Relaxed structures from a DFT study of an O vacancy near the interface of amorphous Al2O3 on bixbyite In2O3(001)

They can include metastable forms and reference structures, such as a clean host or a free molecule. Learned potentials proposed many of the starting structures, and made any amorphous part.

A reaction's end (Al44H2In48O137), relaxed in r2SCAN:
231
Lattice="10.1571 0 0 0 10.1571 0 0 0 26.5713" pbc="T T T"
O 6.873 1.127 0.001
O 9.479 3.162 0.048
O 1.405 1.069 0.06
O 1.886 4.429 0.233
O 3.758 9.262 0.576
In 0.042 4.869 1.138
In 2.613 7.561 1.121
In 7.601 7.632 1.184
In 0.113 9.789 1.201
In 5.245 0.432 1.306
In 7.746 2.634 1.308
In 2.674 2.764 1.293
In 5.841 4.806 1.413
O 6.289 8.96 2.124
O 9.211 1.204 2.19
O 1.116 6.357 2.189
O 4.131 3.947 2.284
O 3.947 6.674 2.49
O 9.027 8.572 2.536
O 1.629 9.094 2.495
O 3.599 1.251 2.551
O 8.787 4.104 2.602
O 6.825 6.274 2.616
O 1.341 3.58 2.715
O 6.402 1.532 2.76
In 7.779 0.01 3.415
In 2.66 5.18 3.388
In 5.453 7.637 3.679
In 0.442 7.687 3.735
In 4.861 2.588 3.822
In 9.958 2.619 3.761
In 2.626 0.077 4.037
In 7.789 5.169 4.168
O 3.973 8.665 4.798
O 8.714 1.191 4.935
O 1.323 1.638 4.875
O 6.417 3.601 4.856
O 1.695 6.286 4.934
O 9.086 6.755 4.887
O 6.736 9.084 4.892
O 3.631 4.06 4.971
O 4.049 1.26 5.318
O 6.29 6.363 5.3
O 1.22 9.045 5.277
O 9.187 3.96 5.354
In 5.197 9.895 6.235
In 0.125 0.433 6.278
In 2.658 2.64 6.28
In 7.743 2.623 6.278
In 5.195 4.83 6.286
In 0.139 5.527 6.293
In 2.651 7.716 6.259
In 7.712 7.714 6.268
O 6.297 1.3 7.213
O 4.077 6.384 7.234
O 9.147 9.061 7.216
O 1.255 3.991 7.252
O 1.689 1.226 7.62
O 6.778 4.068 7.596
O 8.709 6.31 7.602
O 3.615 9.152 7.579
O 9.089 1.669 7.697
O 4.002 3.607 7.72
O 1.319 6.764 7.7
O 6.382 8.703 7.667
In 7.722 0.115 8.438
In 2.671 5.195 8.473
In 0.476 2.657 8.799
In 5.555 2.659 8.812
In 4.838 7.749 8.785
In 9.932 7.746 8.796
In 2.667 0.127 9.136
In 7.746 5.207 9.126
O 9.102 3.639 9.888
O 6.403 6.795 9.861
O 1.313 8.729 9.908
O 6.777 1.247 9.972
O 3.998 1.696 9.954
O 1.697 4.092 10.013
O 3.617 6.347 9.996
O 8.708 9.184 9.966
O 6.353 4.033 10.335
O 4.08 9.121 10.344
O 1.243 1.335 10.384
O 9.176 6.408 10.364
In 7.776 2.688 11.296
In 0.13 4.859 11.316
In 5.244 5.588 11.305
In 2.671 7.798 11.318
In 7.717 7.772 11.3
In 0.109 9.973 11.322
In 5.18 0.508 11.351
In 2.668 2.655 11.365
O 4.129 4.014 12.171
O 6.275 9.115 12.25
O 1.223 6.416 12.347
O 9.173 1.358 12.379
O 6.797 6.354 12.621
O 6.415 1.8 12.652
O 8.745 4.104 12.651
O 4.027 6.866 12.699
O 9.089 8.754 12.663
O 1.683 9.178 12.67
O 1.352 3.638 12.765
O 3.626 1.292 12.857
In 7.672 0.127 13.432
In 2.726 5.258 13.372
In 0.406 7.734 13.809
In 4.922 2.74 13.863
In 9.981 2.728 13.922
In 5.507 7.752 13.943
In 7.882 5.321 14.152
In 2.57 0.061 14.284
O 3.829 4.261 14.801
O 8.922 6.992 14.886
O 6.975 8.98 14.892
O 4.162 9.046 15.027
O 1.081 1.429 15.063
O 6.73 3.592 15.07
O 8.694 1.144 15.19
O 5.812 1.26 15.212
O 2.161 6.319 15.221
O 9.354 4.181 15.342
O 6.111 6.171 15.258
O 1.119 8.923 15.433
Al 7.269 2.026 15.768
Al 8.009 8.1 15.945
Al 4.788 0.157 16.094
Al 10.153 0.201 16.077
Al 6.053 4.762 16.246
O 3.358 1.192 16.258
Al 3.086 4.968 16.265
O 1.627 3.911 16.395
Al 1.725 7.353 16.633
Al 1.933 2.13 16.697
Al 0.087 4.816 16.706
O 9.156 9.087 16.909
O 4.652 4.126 17.093
O 0.171 6.546 17.179
O 7.069 7.638 17.348
O 7.49 4.907 17.371
O 0.638 1.13 17.499
O 7.342 2.099 17.53
O 2.909 6.176 17.613
O 5.6 9.934 17.586
O 1.51 8.551 17.978
O 9.804 3.991 18.313
Al 9.917 8.146 18.319
O 2.474 2.825 18.445
Al 8.046 3.507 18.39
Al 7.593 6.349 18.381
Al 4.193 3.242 18.525
Al 5.89 8.349 18.573
Al 6.564 0.857 18.683
O 4.178 8.062 18.997
Al 0.796 0.752 19.225
O 5.069 1.883 19.333
Al 1.132 3.627 19.349
Al 2.617 8.769 19.323
Al 3.415 6.286 19.371
O 6.218 6.645 19.387
O 8.928 6.971 19.395
O 4.323 4.609 19.617
O 6.895 9.463 19.57
O 9.812 9.559 19.564
O 2.499 0.331 19.676
O 6.973 3.967 19.692
O 7.819 1.526 19.994
O 0.339 2.223 20.139
O 1.944 4.893 20.283
O 2.111 7.369 20.254
Al 5.931 5.361 20.567
Al 8.332 9.854 20.604
Al 3.934 1.047 20.731
Al 6.489 2.617 20.818
O 4.257 6.295 21.184
Al 8.61 6.798 21.189
Al 3.651 4.284 21.374
Al 9.222 2.289 21.476
O 3.091 2.507 21.461
O 5.615 1.217 21.59
Al 1.72 6.24 21.62
O 7.333 5.702 21.67
O 8.06 8.409 21.735
O 3.666 9.62 21.744
O 5.436 3.973 21.75
O 10.106 6.163 21.932
O 9.229 0.573 21.976
O 7.7 2.914 22.114
Al 4.041 7.824 22.132
O 0.12 3.412 22.432
O 2.492 4.662 22.729
Al 1.791 2.862 22.779
O 2.468 7.389 22.85
O 1.536 1.002 23.01
Al 6.902 4.303 23.017
Al 3.063 0.154 23.247
O 5.384 8.068 23.154
Al 7.049 8.426 23.229
Al 5.995 1.278 23.281
Al 9.986 4.997 23.301
Al 0.026 0.123 23.389
O 4.258 1.28 23.885
O 7.051 10.134 23.926
O 8.421 4.823 23.997
O 0.228 8.64 23.993
O 6.065 5.518 24.057
O 6.206 2.787 24.189
O 7.977 7.531 24.429
O 0.836 5.884 24.516
Al 1.865 7.704 24.536
O 1.569 3.111 24.591
O 2.739 9.372 24.663
O 9.468 1.08 24.767
Al 4.648 2.641 25.02
Al 2.239 4.82 25.104
Al 4.783 5.908 25.149
Al 7.499 5.949 25.111
O 4.02 4.257 25.219
Al 7.939 0.371 25.434
O 3.165 6.606 25.405
Al 9.53 7.817 25.406
Al 0.396 2.239 25.617
H 7.797 4.042 25.616
H 7.165 4.172 26.01
Al 2.924 0.204 26.107
O 1.011 8.057 26.3
O 3.978 1.701 26.4
O 6.056 6.34 26.389
O 8.672 9.166 26.361
O 8.817 6.376 26.483

A reaction's end (Al44H2In48O137), relaxed in r2SCAN:
231
Lattice="10.1571 0 0 0 10.1571 0 0 0 26.5713" pbc="T T T"
O 7.015 1.16 0.05
O 9.604 3.237 0.06
O 2.08 4.433 0.097
O 3.921 9.46 0.356
H 6.873 4.125 0.664
In 2.723 7.784 1.015
In 0.201 4.937 1.064
In 7.67 7.752 1.149
In 0.258 9.851 1.052
In 7.929 2.691 1.228
In 2.774 2.789 1.245
In 5.43 5.372 1.227
In 5.339 0.568 1.27
O 9.38 1.242 2.126
O 1.283 6.425 2.116
O 6.366 9.092 2.147
O 4.263 4.016 2.296
O 4.08 6.769 2.309
O 1.755 9.184 2.416
O 3.711 1.32 2.544
O 6.846 6.327 2.522
O 9.137 8.655 2.47
O 1.436 3.655 2.632
O 8.87 4.156 2.551
O 6.547 1.717 2.685
In 2.741 5.24 3.343
In 7.885 0.106 3.352
In 10.05 2.696 3.713
In 0.526 7.75 3.655
In 5.575 7.746 3.667
In 4.963 2.665 3.807
In 2.708 0.151 4.008
In 7.842 5.223 4.078
O 1.405 1.713 4.837
O 6.491 3.68 4.846
O 9.154 6.813 4.814
O 4.046 8.709 4.75
O 8.799 1.271 4.882
O 3.695 4.133 4.947
O 1.773 6.356 4.871
O 6.837 9.18 4.867
O 6.362 6.433 5.243
O 1.291 9.11 5.21
O 4.131 1.321 5.293
O 9.254 4.028 5.3
In 0.191 0.49 6.237
In 0.196 5.587 6.245
In 2.711 7.774 6.226
In 7.794 7.773 6.229
In 5.27 9.952 6.22
In 2.727 2.7 6.26
In 7.818 2.691 6.251
In 5.265 4.9 6.266
O 6.372 1.356 7.185
O 1.305 4.045 7.221
O 4.132 6.438 7.206
O 9.222 9.113 7.19
O 3.672 9.206 7.547
O 1.747 1.274 7.59
O 6.832 4.119 7.573
O 8.761 6.355 7.565
O 6.442 8.742 7.635
O 9.15 1.716 7.656
O 4.061 3.662 7.695
O 1.369 6.82 7.653
In 7.785 0.158 8.421
In 2.712 5.238 8.454
In 0.524 2.697 8.78
In 5.599 2.693 8.793
In 4.889 7.794 8.768
In 9.974 7.779 8.784
In 2.698 0.158 9.12
In 7.788 5.247 9.109
O 6.438 6.828 9.848
O 6.813 1.272 9.947
O 4.031 1.726 9.932
O 9.131 3.655 9.872
O 1.349 8.758 9.9
O 1.732 4.119 9.993
O 3.655 6.385 9.97
O 8.745 9.206 9.955
O 6.386 4.062 10.312
O 9.204 6.43 10.339
O 4.108 9.148 10.327
O 1.261 1.35 10.368
In 5.209 0.531 11.341
In 7.803 2.704 11.291
In 0.142 4.867 11.31
In 5.264 5.605 11.287
In 2.694 7.823 11.313
In 7.746 7.792 11.307
In 0.134 9.986 11.342
In 2.687 2.667 11.356
O 4.144 4.031 12.161
O 6.299 9.135 12.248
O 1.239 6.429 12.301
O 9.183 1.36 12.399
O 6.43 1.822 12.628
O 8.754 4.117 12.647
O 6.802 6.362 12.614
O 4.036 6.874 12.686
O 9.111 8.757 12.676
O 1.691 9.171 12.696
O 3.627 1.299 12.843
O 1.357 3.637 12.758
In 2.727 5.272 13.347
In 7.671 0.13 13.471
In 0.416 7.692 13.83
In 4.926 2.742 13.851
In 9.991 2.721 13.938
In 5.515 7.751 13.941
In 7.847 5.302 14.165
In 2.578 0.061 14.304
O 3.816 4.269 14.795
O 8.901 6.97 14.882
O 6.98 8.947 14.912
O 4.176 9.046 15.007
O 1.059 1.386 15.082
O 6.672 3.597 15.105
O 8.672 1.133 15.236
O 5.82 1.243 15.151
O 2.01 6.279 15.165
O 9.29 4.144 15.341
O 6.093 6.174 15.276
O 1.123 8.878 15.496
Al 7.239 2.027 15.798
Al 7.978 8.037 15.985
Al 4.819 0.147 16.084
Al 10.132 0.159 16.105
O 3.364 1.161 16.247
Al 3.002 4.904 16.23
Al 5.963 4.765 16.276
O 1.561 3.847 16.414
Al 1.62 7.332 16.625
Al 1.943 2.075 16.747
Al 0.004 4.766 16.718
O 9.134 9.038 16.93
O 4.565 4.107 17.145
O 0.081 6.495 17.191
O 7.354 4.924 17.446
O 7.058 7.605 17.431
O 0.682 1.024 17.53
O 2.814 6.157 17.499
O 5.746 10.021 17.52
O 7.266 2.139 17.558
O 1.427 8.399 18.138
O 9.673 3.884 18.261
Al 7.918 3.528 18.443
Al 9.813 8.061 18.365
O 2.453 2.817 18.494
Al 7.442 6.316 18.531
Al 5.888 8.417 18.563
Al 6.538 0.908 18.72
Al 4.157 3.318 18.68
O 4.193 8.263 18.661
Al 2.987 5.938 19.233
Al 0.776 0.621 19.259
Al 0.987 3.553 19.29
Al 2.716 8.723 19.302
O 5.03 1.906 19.452
O 8.85 6.898 19.48
O 6.143 6.727 19.599
O 6.82 9.518 19.628
O 9.722 9.483 19.605
O 4.22 4.75 19.701
O 2.471 0.258 19.792
O 6.874 3.981 19.779
O 1.521 5.104 19.903
O 7.784 1.563 20.037
O 0.31 2.111 20.1
O 2.552 7.289 20.378
Al 5.782 5.365 20.729
Al 8.259 9.79 20.654
Al 3.933 1.058 20.823
Al 6.436 2.592 20.945
Al 8.504 6.73 21.284
Al 9.114 2.213 21.383
Al 1.569 6.203 21.535
O 3.132 2.49 21.69
O 5.564 1.187 21.75
O 7.256 5.648 21.842
O 4.431 6.05 21.849
O 7.895 8.361 21.777
O 3.741 9.521 21.803
O 5.487 3.863 21.896
O 9.166 0.511 21.983
O 10.007 6.158 22.015
O 7.688 2.842 22.19
O 10.15 3.387 22.212
Al 3.925 7.708 22.183
Al 3.845 4.326 22.347
O 2.1 4.735 22.443
Al 1.625 2.846 22.639
O 2.312 7.39 22.812
O 1.47 1.012 23.038
Al 6.992 4.219 23.129
Al 2.969 0.082 23.206
Al 7.009 8.382 23.32
Al 10.123 0.129 23.403
Al 10.081 4.854 23.374
Al 5.821 1.211 23.483
O 5.281 7.895 23.513
O 0.158 8.659 23.992
O 6.972 10.062 24.015
O 4.169 0.982 24.148
O 3.689 4.044 24.177
O 8.49 4.698 24.15
O 6.215 2.726 24.291
O 1.155 3.418 24.377
O 6.089 5.32 24.371
O 8.004 7.428 24.402
Al 1.799 7.724 24.494
O 0.818 6.031 24.586
O 2.644 9.309 24.627
O 9.452 1.105 24.784
Al 5.031 6.68 24.844
Al 2.268 4.927 24.978
Al 4.835 3.227 25.23
Al 7.615 5.877 25.199
O 3.29 6.603 25.284
Al 7.962 0.359 25.436
Al 9.559 7.75 25.374
Al 0.408 2.311 25.538
Al 3.26 0.448 25.75
H 4.718 4.479 26.331
O 6.151 6.826 26.313
O 1.016 8.091 26.319
O 8.706 9.139 26.315
O 1.613 1.223 26.412
O 4.194 1.997 26.415
O 8.874 6.35 26.522

A reaction's end (Al44H2In48O137), relaxed in r2SCAN:
231
Lattice="10.1571 0 0 0 10.1571 0 0 0 26.5713" pbc="T T T"
O 6.874 1.126 0.001
O 9.48 3.161 0.048
O 1.405 1.068 0.06
O 1.886 4.429 0.232
O 3.759 9.262 0.575
In 0.043 4.869 1.138
In 2.614 7.561 1.121
In 7.602 7.631 1.184
In 0.114 9.788 1.201
In 5.245 0.431 1.306
In 7.747 2.633 1.309
In 2.675 2.764 1.292
In 5.844 4.804 1.413
O 6.29 8.96 2.123
O 9.212 1.203 2.19
O 1.116 6.356 2.189
O 4.132 3.947 2.284
O 3.947 6.674 2.49
O 9.027 8.571 2.535
O 1.629 9.094 2.494
O 3.6 1.251 2.55
O 8.788 4.104 2.602
O 6.826 6.273 2.616
O 1.342 3.579 2.714
O 6.403 1.531 2.76
In 7.779 0.009 3.415
In 2.661 5.179 3.388
In 5.454 7.636 3.679
In 0.443 7.686 3.735
In 4.862 2.588 3.822
In 9.959 2.619 3.761
In 2.627 0.076 4.036
In 7.79 5.168 4.168
O 3.974 8.665 4.798
O 8.715 1.19 4.935
O 1.324 1.637 4.875
O 6.418 3.6 4.856
O 1.696 6.285 4.935
O 9.086 6.754 4.887
O 6.737 9.083 4.892
O 3.632 4.059 4.97
O 4.05 1.26 5.318
O 6.29 6.363 5.3
O 1.221 9.044 5.277
O 9.188 3.96 5.354
In 5.197 9.895 6.235
In 0.126 0.433 6.278
In 2.659 2.639 6.279
In 7.744 2.622 6.278
In 5.196 4.829 6.286
In 0.139 5.526 6.293
In 2.652 7.715 6.258
In 7.712 7.713 6.268
O 6.298 1.299 7.213
O 4.077 6.383 7.234
O 9.147 9.06 7.216
O 1.255 3.99 7.252
O 1.689 1.225 7.62
O 6.779 4.067 7.596
O 8.71 6.309 7.602
O 3.616 9.152 7.579
O 9.089 1.668 7.697
O 4.002 3.607 7.72
O 1.319 6.763 7.7
O 6.382 8.702 7.667
In 7.722 0.114 8.438
In 2.671 5.194 8.474
In 0.476 2.656 8.799
In 5.555 2.659 8.812
In 4.838 7.748 8.785
In 9.932 7.745 8.796
In 2.667 0.126 9.136
In 7.746 5.207 9.126
O 9.102 3.638 9.888
O 6.403 6.794 9.861
O 1.313 8.728 9.908
O 6.777 1.246 9.972
O 3.998 1.695 9.954
O 1.697 4.091 10.013
O 3.617 6.347 9.996
O 8.709 9.183 9.966
O 6.353 4.032 10.335
O 4.08 9.12 10.344
O 1.244 1.334 10.384
O 9.176 6.408 10.364
In 7.776 2.688 11.296
In 0.13 4.858 11.316
In 5.244 5.587 11.305
In 2.671 7.797 11.318
In 7.717 7.771 11.3
In 0.11 9.972 11.322
In 5.18 0.507 11.351
In 2.668 2.655 11.365
O 4.129 4.013 12.171
O 6.275 9.115 12.25
O 1.223 6.415 12.347
O 9.173 1.357 12.379
O 6.797 6.353 12.621
O 6.415 1.799 12.652
O 8.745 4.104 12.651
O 4.027 6.865 12.699
O 9.089 8.753 12.663
O 1.683 9.178 12.67
O 1.352 3.637 12.765
O 3.627 1.291 12.857
In 7.672 0.126 13.432
In 2.726 5.258 13.373
In 0.407 7.733 13.809
In 4.922 2.74 13.862
In 9.981 2.728 13.922
In 5.507 7.751 13.943
In 7.882 5.32 14.152
In 2.57 0.06 14.284
O 3.829 4.261 14.801
O 8.922 6.991 14.886
O 6.975 8.979 14.892
O 4.161 9.045 15.027
O 1.081 1.429 15.063
O 6.73 3.591 15.07
O 8.694 1.143 15.189
O 5.812 1.259 15.211
O 2.161 6.318 15.221
O 9.354 4.18 15.342
O 6.111 6.171 15.258
O 1.119 8.922 15.433
Al 7.269 2.025 15.768
Al 8.009 8.099 15.944
Al 4.787 0.156 16.094
Al 10.153 0.2 16.077
Al 6.053 4.761 16.245
O 3.358 1.191 16.259
Al 3.086 4.968 16.265
O 1.627 3.911 16.395
Al 1.725 7.352 16.633
Al 1.933 2.129 16.697
Al 0.087 4.815 16.706
O 9.156 9.086 16.908
O 4.652 4.125 17.093
O 0.172 6.545 17.18
O 7.069 7.637 17.348
O 7.49 4.906 17.37
O 0.637 1.13 17.499
O 7.342 2.098 17.53
O 2.91 6.176 17.613
O 5.6 9.934 17.585
O 1.51 8.551 17.978
O 9.804 3.991 18.313
Al 9.917 8.145 18.319
O 2.474 2.824 18.445
Al 8.046 3.506 18.39
Al 7.592 6.348 18.381
Al 4.193 3.241 18.526
Al 5.89 8.349 18.573
Al 6.563 0.856 18.683
O 4.178 8.062 18.997
Al 0.796 0.752 19.225
O 5.068 1.881 19.333
Al 1.132 3.627 19.35
Al 2.617 8.768 19.323
Al 3.418 6.287 19.371
O 6.216 6.643 19.386
O 8.927 6.97 19.395
O 4.322 4.609 19.617
O 6.894 9.462 19.57
O 9.812 9.558 19.564
O 2.498 0.33 19.676
O 6.972 3.966 19.691
O 7.818 1.525 19.993
O 0.339 2.222 20.14
O 1.944 4.89 20.286
O 2.112 7.368 20.253
Al 5.931 5.36 20.567
Al 8.332 9.853 20.604
Al 3.934 1.046 20.731
Al 6.489 2.616 20.818
O 4.258 6.295 21.183
Al 8.61 6.798 21.188
Al 3.65 4.282 21.374
Al 9.223 2.289 21.476
O 3.091 2.506 21.461
O 5.615 1.216 21.589
Al 1.72 6.239 21.619
O 7.333 5.702 21.669
O 8.059 8.408 21.735
O 3.666 9.619 21.744
O 5.436 3.973 21.75
O 10.105 6.163 21.931
O 9.228 0.573 21.976
O 7.701 2.914 22.113
Al 4.041 7.824 22.132
O 0.121 3.411 22.432
O 2.493 4.661 22.731
Al 1.791 2.861 22.78
O 2.468 7.388 22.849
O 1.536 1.001 23.01
Al 6.902 4.302 23.017
Al 3.063 0.152 23.247
O 5.384 8.067 23.155
Al 7.049 8.425 23.229
Al 5.995 1.276 23.281
Al 9.986 4.997 23.301
Al 0.026 0.121 23.389
O 4.258 1.278 23.884
O 7.051 10.133 23.926
O 8.421 4.822 23.997
O 0.228 8.639 23.993
O 6.065 5.517 24.057
O 6.205 2.786 24.188
O 7.977 7.53 24.429
O 0.836 5.883 24.516
Al 1.865 7.703 24.536
O 1.57 3.109 24.592
O 2.739 9.37 24.663
O 9.468 1.079 24.767
Al 4.648 2.64 25.02
Al 2.24 4.818 25.102
Al 4.783 5.907 25.149
Al 7.499 5.947 25.11
O 4.02 4.256 25.22
Al 7.939 0.37 25.433
O 3.165 6.605 25.404
Al 9.531 7.816 25.406
Al 0.397 2.238 25.617
H 7.801 4.04 25.621
H 7.164 4.168 26.008
Al 2.925 0.203 26.107
O 1.012 8.056 26.299
O 3.978 1.7 26.4
O 6.057 6.337 26.389
O 8.672 9.165 26.361
O 8.818 6.375 26.482

A reaction's end (Al44H2In48O137), relaxed in r2SCAN:
231
Lattice="10.1571 0 0 0 10.1571 0 0 0 26.5713" pbc="T T T"
O 6.986 1.095 0.043
O 9.552 3.194 0.135
O 2.038 4.47 0.182
O 3.865 9.379 0.436
H 6.839 4.077 0.692
In 0.136 4.908 1.113
In 2.658 7.739 1.098
In 0.211 9.814 1.075
In 5.369 5.284 1.151
In 7.654 7.696 1.152
In 5.309 0.507 1.304
In 7.868 2.638 1.25
In 2.731 2.769 1.269
O 9.334 1.195 2.153
O 1.216 6.397 2.166
O 6.344 9.033 2.15
O 4.227 3.97 2.3
O 4.041 6.697 2.308
O 6.785 6.261 2.496
O 9.096 8.607 2.489
O 1.695 9.16 2.459
O 3.668 1.281 2.576
O 8.82 4.107 2.582
O 6.508 1.659 2.705
O 1.395 3.616 2.67
In 7.853 0.054 3.371
In 2.703 5.199 3.358
In 10.006 2.652 3.734
In 0.478 7.722 3.695
In 5.536 7.684 3.654
In 4.923 2.624 3.817
In 2.673 0.117 4.035
In 7.79 5.185 4.079
O 4.015 8.661 4.748
O 9.11 6.769 4.828
O 8.759 1.226 4.903
O 1.365 1.675 4.86
O 6.452 3.634 4.859
O 1.74 6.317 4.894
O 6.797 9.13 4.873
O 3.661 4.095 4.956
O 6.325 6.391 5.244
O 1.261 9.072 5.243
O 4.099 1.283 5.316
O 9.213 3.991 5.318
In 2.686 7.733 6.235
In 7.757 7.732 6.236
In 5.242 9.911 6.221
In 0.159 0.456 6.256
In 2.695 2.664 6.271
In 7.786 2.654 6.263
In 5.233 4.859 6.271
In 0.162 5.546 6.254
O 6.341 1.318 7.197
O 1.276 4.01 7.231
O 4.109 6.402 7.214
O 9.186 9.077 7.195
O 1.72 1.241 7.604
O 6.804 4.086 7.583
O 8.733 6.322 7.574
O 6.416 8.707 7.643
O 3.648 9.169 7.552
O 9.121 1.683 7.674
O 4.032 3.628 7.705
O 1.343 6.78 7.664
In 7.755 0.126 8.426
In 2.688 5.207 8.458
In 0.5 2.667 8.788
In 5.577 2.665 8.799
In 4.866 7.76 8.772
In 9.952 7.75 8.782
In 2.684 0.13 9.122
In 7.766 5.217 9.114
O 4.014 1.699 9.941
O 9.113 3.633 9.877
O 6.419 6.799 9.852
O 1.331 8.732 9.894
O 6.792 1.246 9.96
O 1.714 4.092 9.998
O 3.637 6.353 9.976
O 8.725 9.181 9.955
O 6.366 4.035 10.322
O 9.186 6.407 10.344
O 4.095 9.122 10.328
O 1.252 1.33 10.374
In 5.193 0.507 11.346
In 7.783 2.683 11.294
In 0.131 4.848 11.307
In 5.251 5.582 11.295
In 2.682 7.797 11.306
In 7.728 7.769 11.302
In 0.12 9.967 11.328
In 2.677 2.648 11.359
O 4.136 4.006 12.172
O 1.232 6.406 12.3
O 6.283 9.112 12.251
O 9.172 1.345 12.386
O 6.419 1.796 12.65
O 8.74 4.1 12.644
O 6.793 6.346 12.617
O 4.028 6.856 12.689
O 9.098 8.742 12.664
O 1.685 9.158 12.673
O 3.626 1.281 12.85
O 1.35 3.624 12.757
In 2.724 5.248 13.352
In 7.67 0.114 13.455
In 0.408 7.684 13.804
In 4.918 2.719 13.871
In 9.976 2.715 13.925
In 5.506 7.738 13.944
In 7.848 5.295 14.161
In 2.566 0.045 14.287
O 3.825 4.258 14.808
O 8.901 6.969 14.87
O 6.971 8.952 14.909
O 4.154 9.021 15.023
O 1.058 1.393 15.056
O 6.679 3.574 15.109
O 8.672 1.131 15.216
O 5.807 1.223 15.205
O 2.035 6.282 15.157
O 9.307 4.154 15.331
O 6.091 6.156 15.267
O 1.107 8.884 15.445
Al 7.241 2.007 15.8
Al 7.998 8.057 15.963
Al 4.782 0.126 16.101
Al 10.135 0.169 16.08
O 3.346 1.163 16.232
Al 3.019 4.923 16.238
Al 5.99 4.756 16.277
O 1.576 3.865 16.389
Al 1.644 7.341 16.593
Al 1.926 2.091 16.712
Al 0.03 4.783 16.702
O 9.145 9.056 16.916
O 4.591 4.134 17.164
O 0.102 6.519 17.176
O 7.415 4.893 17.409
O 7.074 7.604 17.387
O 0.664 1.053 17.498
O 2.83 6.17 17.505
O 7.274 2.079 17.567
O 5.569 9.922 17.612
O 1.485 8.486 18.025
O 9.712 3.923 18.26
Al 9.881 8.117 18.35
Al 7.966 3.492 18.419
Al 7.596 6.321 18.438
O 2.441 2.798 18.455
Al 4.139 3.269 18.627
Al 5.882 8.31 18.601
Al 6.506 0.847 18.73
O 4.177 7.96 18.915
Al 0.8 0.686 19.229
Al 1.035 3.599 19.307
Al 3.123 6.134 19.267
Al 2.683 8.744 19.295
O 5.028 1.885 19.412
O 6.274 6.655 19.492
O 8.938 6.937 19.46
O 6.848 9.454 19.606
O 9.774 9.527 19.58
O 2.512 0.286 19.742
O 4.182 4.649 19.743
O 6.941 3.965 19.76
O 1.662 5.095 19.945
O 7.765 1.498 20.05
O 0.298 2.157 20.064
O 2.245 7.392 20.327
Al 8.304 9.85 20.633
Al 5.959 5.41 20.695
Al 3.943 1.087 20.797
Al 6.517 2.605 20.933
Al 8.585 6.774 21.269
Al 9.264 2.276 21.464
O 4.454 6.235 21.481
O 3.137 2.558 21.551
Al 3.792 4.348 21.588
Al 1.579 6.244 21.557
O 5.585 1.239 21.736
O 5.511 3.943 21.835
O 7.325 5.705 21.834
O 7.963 8.403 21.76
O 3.759 9.597 21.82
O 9.282 0.553 21.985
O 10.033 6.145 22.052
O 7.766 2.9 22.173
O 0.182 3.426 22.244
Al 3.987 7.779 22.179
O 2.308 4.833 22.45
O 2.386 7.43 22.802
Al 1.876 3.018 22.897
Al 6.945 4.221 23.146
O 1.582 1.132 23.207
Al 3.044 0.137 23.267
Al 7.062 8.364 23.294
Al 0.051 0.187 23.435
Al 10.029 4.842 23.433
Al 5.899 1.202 23.452
O 5.312 7.895 23.483
O 0.22 8.704 24.006
O 7.016 10.046 23.985
O 4.266 1.017 24.208
O 6.181 2.75 24.242
O 8.432 4.688 24.171
O 3.312 3.615 24.284
O 6.052 5.364 24.285
O 8.043 7.414 24.383
O 0.926 3.588 24.478
Al 1.84 7.728 24.476
O 0.783 6.118 24.602
O 2.731 9.294 24.64
O 9.435 1.11 24.796
Al 5.016 6.672 24.815
Al 2.234 4.911 25.046
Al 4.652 2.919 25.114
Al 7.569 5.886 25.189
O 3.291 6.52 25.22
Al 9.618 7.685 25.349
Al 7.973 0.306 25.448
Al 0.346 2.328 25.57
Al 3.197 0.378 25.857
H 4.731 4.33 26.211
O 6.139 6.791 26.282
O 1.047 8.097 26.335
O 8.722 9.087 26.312
O 1.568 1.217 26.424
O 4.152 1.866 26.507
O 8.856 6.319 26.524
